Relaxed surfaces of Zn3Ni2Ir3 (P4/mmm)

Miller indices refer to the conventional cell with roughly a = 2.7 Å, c = 13.8 Å. A slab's termination, or an adsorbate's site, needn't be the most stable one. Unless it was free, the lattice is the bulk crystal's, which may come from another functional.

A (104) slab (12 Ir, 8 Ni and 12 Zn atoms), relaxed in r2SCAN:
32
Lattice="2.7379 0 0 0 17.5085 0 0 0 21.0924" pbc="T T F"
Zn 0 2.563 7.011
Zn 0 15.819 7.123
Ni 1.369 0.404 7.259
Ir 1.369 4.85 7.297
Zn 0 11.651 7.385
Ir 0 7.128 7.482
Ni 1.369 13.769 7.609
Ir 1.369 9.405 7.656
Zn 0 0.755 9.219
Ni 1.369 16.151 9.188
Ir 1.369 3.037 9.333
Ir 0 5.332 9.515
Ni 1.369 12.036 9.464
Zn 0 14.141 9.584
Ir 1.369 7.674 9.68
Zn 0 9.994 9.814
Zn 0 16.461 11.279
Ir 1.369 1.272 11.412
Zn 0 12.313 11.508
Ir 0 3.613 11.577
Ni 1.369 14.419 11.628
Ir 1.369 5.909 11.759
Zn 0 8.19 11.873
Ni 1.369 10.303 11.905
Ir 1.369 17.049 13.437
Ni 1.369 12.686 13.483
Ir 0 1.818 13.61
Zn 0 14.803 13.707
Ir 1.369 4.096 13.795
Ni 1.369 8.542 13.834
Zn 0 10.636 13.97
Zn 0 6.383 14.082

A (104) slab with H2O added as an adsorbate (2 H, 36 Ir, 24 Ni, 1 O and 36 Zn atoms), relaxed in r2SCAN with the first 48 atoms held:
99
Lattice="8.2137 0 0 0 17.5085 0 0 0 21.0924" pbc="T T F"
Zn 0 2.563 5.761
Zn 2.738 2.563 5.761
Zn 5.476 2.563 5.761
Zn 0 15.819 5.873
Zn 2.738 15.819 5.873
Zn 5.476 15.819 5.873
Ni 1.369 0.404 6.009
Ni 4.107 0.404 6.009
Ni 6.845 0.404 6.009
Ir 1.369 4.85 6.047
Ir 4.107 4.85 6.047
Ir 6.845 4.85 6.047
Zn 0 11.651 6.135
Zn 2.738 11.651 6.135
Zn 5.476 11.651 6.135
Ir 0 7.128 6.232
Ir 2.738 7.128 6.232
Ir 5.476 7.128 6.232
Ir 1.369 9.405 6.406
Ir 4.107 9.405 6.406
Ir 6.845 9.405 6.406
Ni 1.369 13.769 6.359
Ni 4.107 13.769 6.359
Ni 6.845 13.769 6.359
Ni 1.369 16.151 7.938
Ni 4.107 16.151 7.938
Ni 6.845 16.151 7.938
Zn 0 0.755 7.969
Zn 2.738 0.755 7.969
Zn 5.476 0.755 7.969
Ir 1.369 3.037 8.083
Ir 4.107 3.037 8.083
Ir 6.845 3.037 8.083
Ni 1.369 12.036 8.214
Ni 4.107 12.036 8.214
Ni 6.845 12.036 8.214
Ir 0 5.332 8.265
Ir 2.738 5.332 8.265
Ir 5.476 5.332 8.265
Zn 0 14.141 8.334
Zn 2.738 14.141 8.334
Zn 5.476 14.141 8.334
Ir 1.369 7.674 8.43
Ir 4.107 7.674 8.43
Ir 6.845 7.674 8.43
Zn 0 9.994 8.564
Zn 2.738 9.994 8.564
Zn 5.476 9.994 8.564
Zn 0.002 16.466 10.028
Zn 2.736 16.466 10.028
Zn 5.476 16.464 10.025
Ir 1.369 1.281 10.16
Ir 4.108 1.277 10.159
Ir 6.843 1.277 10.159
Ir 0.015 3.615 10.347
Ir 2.723 3.615 10.347
Ir 5.476 3.615 10.312
Zn 0 12.317 10.257
Zn 2.738 12.317 10.257
Zn 5.476 12.317 10.258
Ni 1.369 14.424 10.379
Ni 4.107 14.424 10.378
Ni 6.845 14.424 10.378
Ir 1.369 5.911 10.512
Ir 4.107 5.904 10.504
Ir 6.844 5.904 10.504
Zn 2.739 8.194 10.623
Zn 5.476 8.188 10.624
Zn 8.212 8.194 10.623
Ni 1.369 10.307 10.653
Ni 4.108 10.305 10.653
Ni 6.843 10.305 10.653
Ni 1.369 12.693 12.232
Ni 4.105 12.694 12.232
Ni 6.846 12.694 12.232
Ir 1.369 17.046 12.189
Ir 4.108 17.048 12.183
Ir 6.844 17.048 12.183
Ir 2.744 1.807 12.354
Ir 5.476 1.814 12.362
Ir 8.208 1.807 12.354
Ir 4.129 4.098 12.54
Ir 6.823 4.098 12.54
Zn 0 14.808 12.457
Zn 2.738 14.808 12.457
Zn 5.476 14.806 12.456
Ir 1.369 4.133 12.594
Ni 1.369 8.559 12.582
Ni 4.114 8.562 12.585
Ni 6.838 8.562 12.585
Zn 0 10.647 12.717
Zn 2.738 10.647 12.717
Zn 5.476 10.654 12.718
Zn 2.757 6.418 12.799
Zn 5.476 6.394 12.833
Zn 8.194 6.418 12.799
O 1.369 3.928 14.863
H 0.598 3.351 14.978
H 2.14 3.351 14.978

A (104) slab with H2O added as an adsorbate (2 H, 36 Ir, 24 Ni, 1 O and 36 Zn atoms), relaxed in r2SCAN with the first 48 atoms held:
99
Lattice="8.2137 0 0 0 17.5085 0 0 0 21.0924" pbc="T T F"
Zn 0 2.563 5.761
Zn 2.738 2.563 5.761
Zn 5.476 2.563 5.761
Zn 0 15.819 5.873
Zn 2.738 15.819 5.873
Zn 5.476 15.819 5.873
Ni 1.369 0.404 6.009
Ni 4.107 0.404 6.009
Ni 6.845 0.404 6.009
Ir 1.369 4.85 6.047
Ir 4.107 4.85 6.047
Ir 6.845 4.85 6.047
Zn 0 11.651 6.135
Zn 2.738 11.651 6.135
Zn 5.476 11.651 6.135
Ir 0 7.128 6.232
Ir 2.738 7.128 6.232
Ir 5.476 7.128 6.232
Ir 1.369 9.405 6.406
Ir 4.107 9.405 6.406
Ir 6.845 9.405 6.406
Ni 1.369 13.769 6.359
Ni 4.107 13.769 6.359
Ni 6.845 13.769 6.359
Ni 1.369 16.151 7.938
Ni 4.107 16.151 7.938
Ni 6.845 16.151 7.938
Zn 0 0.755 7.969
Zn 2.738 0.755 7.969
Zn 5.476 0.755 7.969
Ir 1.369 3.037 8.083
Ir 4.107 3.037 8.083
Ir 6.845 3.037 8.083
Ni 1.369 12.036 8.214
Ni 4.107 12.036 8.214
Ni 6.845 12.036 8.214
Ir 0 5.332 8.265
Ir 2.738 5.332 8.265
Ir 5.476 5.332 8.265
Zn 0 14.141 8.334
Zn 2.738 14.141 8.334
Zn 5.476 14.141 8.334
Ir 1.369 7.674 8.43
Ir 4.107 7.674 8.43
Ir 6.845 7.674 8.43
Zn 0 9.994 8.564
Zn 2.738 9.994 8.564
Zn 5.476 9.994 8.564
Zn 0 16.466 10.031
Zn 2.738 16.466 10.031
Zn 5.476 16.467 10.032
Ir 1.369 1.275 10.164
Ir 4.106 1.276 10.165
Ir 6.845 1.276 10.165
Ir 2.739 3.616 10.323
Ir 5.476 3.618 10.323
Ir 8.213 3.616 10.323
Zn 2.739 12.313 10.259
Zn 5.476 12.314 10.255
Zn 8.213 12.313 10.259
Ni 1.369 14.424 10.373
Ni 4.107 14.425 10.373
Ni 6.845 14.425 10.373
Ir 1.369 5.906 10.5
Ir 4.109 5.91 10.5
Ir 6.842 5.91 10.5
Zn 5.476 8.185 10.613
Ni 4.111 10.294 10.641
Ni 6.841 10.294 10.641
Zn 0.027 8.192 10.669
Zn 2.711 8.192 10.669
Ni 1.369 10.288 10.671
Ni 1.369 12.715 12.228
Ni 4.118 12.726 12.23
Ni 6.834 12.726 12.23
Ir 1.369 17.063 12.192
Ir 4.105 17.065 12.192
Ir 6.846 17.065 12.192
Ir 0.004 1.832 12.36
Ir 2.733 1.832 12.36
Ir 5.476 1.829 12.359
Ir 1.369 4.11 12.55
Ir 4.113 4.102 12.545
Ir 6.839 4.102 12.545
Zn 0 14.825 12.452
Zn 2.738 14.825 12.452
Zn 5.476 14.834 12.454
Ni 4.146 8.575 12.583
Ni 6.805 8.575 12.583
Ni 1.369 8.615 12.743
Zn 2.766 10.696 12.684
Zn 5.476 10.68 12.713
Zn 8.186 10.696 12.684
Zn 2.764 6.376 12.774
Zn 5.476 6.399 12.83
Zn 8.188 6.376 12.774
O 1.369 8.585 14.835
H 0.596 8.093 15.141
H 2.142 8.093 15.141

A (104) slab with NH3 added as an adsorbate (3 H, 36 Ir, 1 N, 24 Ni and 36 Zn atoms), relaxed in r2SCAN with the first 48 atoms held:
100
Lattice="8.2137 0 0 0 17.5085 0 0 0 21.0924" pbc="T T F"
Zn 0 2.563 5.761
Zn 2.738 2.563 5.761
Zn 5.476 2.563 5.761
Zn 0 15.819 5.873
Zn 2.738 15.819 5.873
Zn 5.476 15.819 5.873
Ni 1.369 0.404 6.009
Ni 4.107 0.404 6.009
Ni 6.845 0.404 6.009
Ir 1.369 4.85 6.047
Ir 4.107 4.85 6.047
Ir 6.845 4.85 6.047
Zn 0 11.651 6.135
Zn 2.738 11.651 6.135
Zn 5.476 11.651 6.135
Ir 0 7.128 6.232
Ir 2.738 7.128 6.232
Ir 5.476 7.128 6.232
Ir 1.369 9.405 6.406
Ir 4.107 9.405 6.406
Ir 6.845 9.405 6.406
Ni 1.369 13.769 6.359
Ni 4.107 13.769 6.359
Ni 6.845 13.769 6.359
Ni 1.369 16.151 7.938
Ni 4.107 16.151 7.938
Ni 6.845 16.151 7.938
Zn 0 0.755 7.969
Zn 2.738 0.755 7.969
Zn 5.476 0.755 7.969
Ir 1.369 3.037 8.083
Ir 4.107 3.037 8.083
Ir 6.845 3.037 8.083
Ni 1.369 12.036 8.214
Ni 4.107 12.036 8.214
Ni 6.845 12.036 8.214
Ir 0 5.332 8.265
Ir 2.738 5.332 8.265
Ir 5.476 5.332 8.265
Zn 0 14.141 8.334
Zn 2.738 14.141 8.334
Zn 5.476 14.141 8.334
Ir 1.369 7.674 8.43
Ir 4.107 7.674 8.43
Ir 6.845 7.674 8.43
Zn 0 9.994 8.564
Zn 2.738 9.994 8.564
Zn 5.476 9.994 8.564
Zn 0.001 16.468 10.016
Zn 2.734 16.468 10.016
Zn 5.479 16.467 10.015
Ir 1.351 1.295 10.179
Ir 4.108 1.273 10.177
Ir 6.863 1.295 10.179
Ir 0 3.609 10.335
Ir 2.735 3.613 10.318
Ir 5.478 3.613 10.318
Zn 0 12.315 10.257
Zn 2.738 12.315 10.256
Zn 5.476 12.315 10.256
Ni 1.368 14.423 10.382
Ni 4.107 14.422 10.377
Ni 6.845 14.423 10.382
Ir 1.367 5.906 10.509
Ir 4.107 5.907 10.506
Ir 6.847 5.907 10.508
Zn 0 8.191 10.623
Zn 2.738 8.188 10.624
Zn 5.475 8.189 10.624
Ni 1.369 10.304 10.654
Ni 4.107 10.302 10.654
Ni 6.844 10.304 10.654
Ni 1.369 12.672 12.233
Ni 4.107 12.669 12.231
Ni 6.844 12.671 12.232
Ir 1.375 17.008 12.168
Ir 4.107 17.032 12.171
Ir 6.837 17.005 12.164
Ir 2.75 1.813 12.358
Ir 5.466 1.813 12.36
Ir -0.001 1.786 12.465
Ir 1.375 4.11 12.541
Ir 4.107 4.094 12.544
Ir 6.837 4.112 12.539
Zn 0 14.782 12.465
Zn 2.743 14.782 12.458
Zn 5.47 14.781 12.459
Ni 1.368 8.535 12.584
Ni 4.107 8.535 12.586
Ni 6.845 8.535 12.584
Zn 0 10.625 12.721
Zn 2.738 10.624 12.722
Zn 5.476 10.624 12.721
Zn 0 6.386 12.833
Zn 2.739 6.382 12.831
Zn 5.474 6.382 12.832
N 8.21 1.611 14.6
H 7.718 0.76 14.853
H 0.952 1.558 14.937
H 7.748 2.408 15.025

A (104) slab with NH3 added as an adsorbate (3 H, 36 Ir, 1 N, 24 Ni and 36 Zn atoms), relaxed in r2SCAN with the first 48 atoms held:
100
Lattice="8.2137 0 0 0 17.5085 0 0 0 21.0924" pbc="T T F"
Zn 0 2.563 5.761
Zn 2.738 2.563 5.761
Zn 5.476 2.563 5.761
Zn 0 15.819 5.873
Zn 2.738 15.819 5.873
Zn 5.476 15.819 5.873
Ni 1.369 0.404 6.009
Ni 4.107 0.404 6.009
Ni 6.845 0.404 6.009
Ir 1.369 4.85 6.047
Ir 4.107 4.85 6.047
Ir 6.845 4.85 6.047
Zn 0 11.651 6.135
Zn 2.738 11.651 6.135
Zn 5.476 11.651 6.135
Ir 0 7.128 6.232
Ir 2.738 7.128 6.232
Ir 5.476 7.128 6.232
Ir 1.369 9.405 6.406
Ir 4.107 9.405 6.406
Ir 6.845 9.405 6.406
Ni 1.369 13.769 6.359
Ni 4.107 13.769 6.359
Ni 6.845 13.769 6.359
Ni 1.369 16.151 7.938
Ni 4.107 16.151 7.938
Ni 6.845 16.151 7.938
Zn 0 0.755 7.969
Zn 2.738 0.755 7.969
Zn 5.476 0.755 7.969
Ir 1.369 3.037 8.083
Ir 4.107 3.037 8.083
Ir 6.845 3.037 8.083
Ni 1.369 12.036 8.214
Ni 4.107 12.036 8.214
Ni 6.845 12.036 8.214
Ir 0 5.332 8.265
Ir 2.738 5.332 8.265
Ir 5.476 5.332 8.265
Zn 0 14.141 8.334
Zn 2.738 14.141 8.334
Zn 5.476 14.141 8.334
Ir 1.369 7.674 8.43
Ir 4.107 7.674 8.43
Ir 6.845 7.674 8.43
Zn 0 9.994 8.564
Zn 2.738 9.994 8.564
Zn 5.476 9.994 8.564
Zn 0.001 16.466 10.033
Zn 2.737 16.466 10.033
Zn 5.476 16.466 10.033
Ir 1.369 1.276 10.163
Ir 4.106 1.277 10.164
Ir 6.845 1.277 10.164
Ir -0.001 3.617 10.323
Ir 2.739 3.617 10.323
Ir 5.476 3.617 10.322
Zn 0 12.31 10.26
Zn 2.738 12.31 10.26
Zn 5.476 12.312 10.259
Ni 1.369 14.421 10.372
Ni 4.106 14.422 10.371
Ni 6.845 14.422 10.371
Ir 1.369 5.908 10.503
Ir 4.11 5.91 10.498
Ir 6.841 5.91 10.498
Zn 5.476 8.185 10.611
Ni 4.109 10.29 10.634
Ni 6.842 10.29 10.634
Zn 0.03 8.191 10.678
Zn 2.707 8.191 10.678
Ni 1.369 10.276 10.659
Ni 1.369 12.721 12.233
Ni 4.114 12.731 12.234
Ni 6.837 12.731 12.234
Ir 1.369 17.069 12.195
Ir 4.106 17.069 12.194
Ir 6.846 17.069 12.194
Ir 0.005 1.835 12.36
Ir 2.733 1.835 12.36
Ir 5.476 1.831 12.358
Ir 1.369 4.11 12.55
Ir 4.114 4.102 12.545
Ir 6.838 4.102 12.545
Zn 0.001 14.831 12.451
Zn 2.737 14.831 12.451
Zn 5.476 14.838 12.452
Ni 4.151 8.582 12.582
Ni 6.8 8.582 12.582
Zn 2.759 10.696 12.664
Zn 5.476 10.688 12.706
Zn 8.192 10.696 12.664
Zn 2.77 6.368 12.767
Zn 5.476 6.398 12.826
Zn 8.182 6.368 12.767
Ni 1.369 8.601 12.811
N 1.369 8.462 14.81
H 1.369 7.503 15.144
H 0.548 8.916 15.197
H 2.19 8.916 15.197
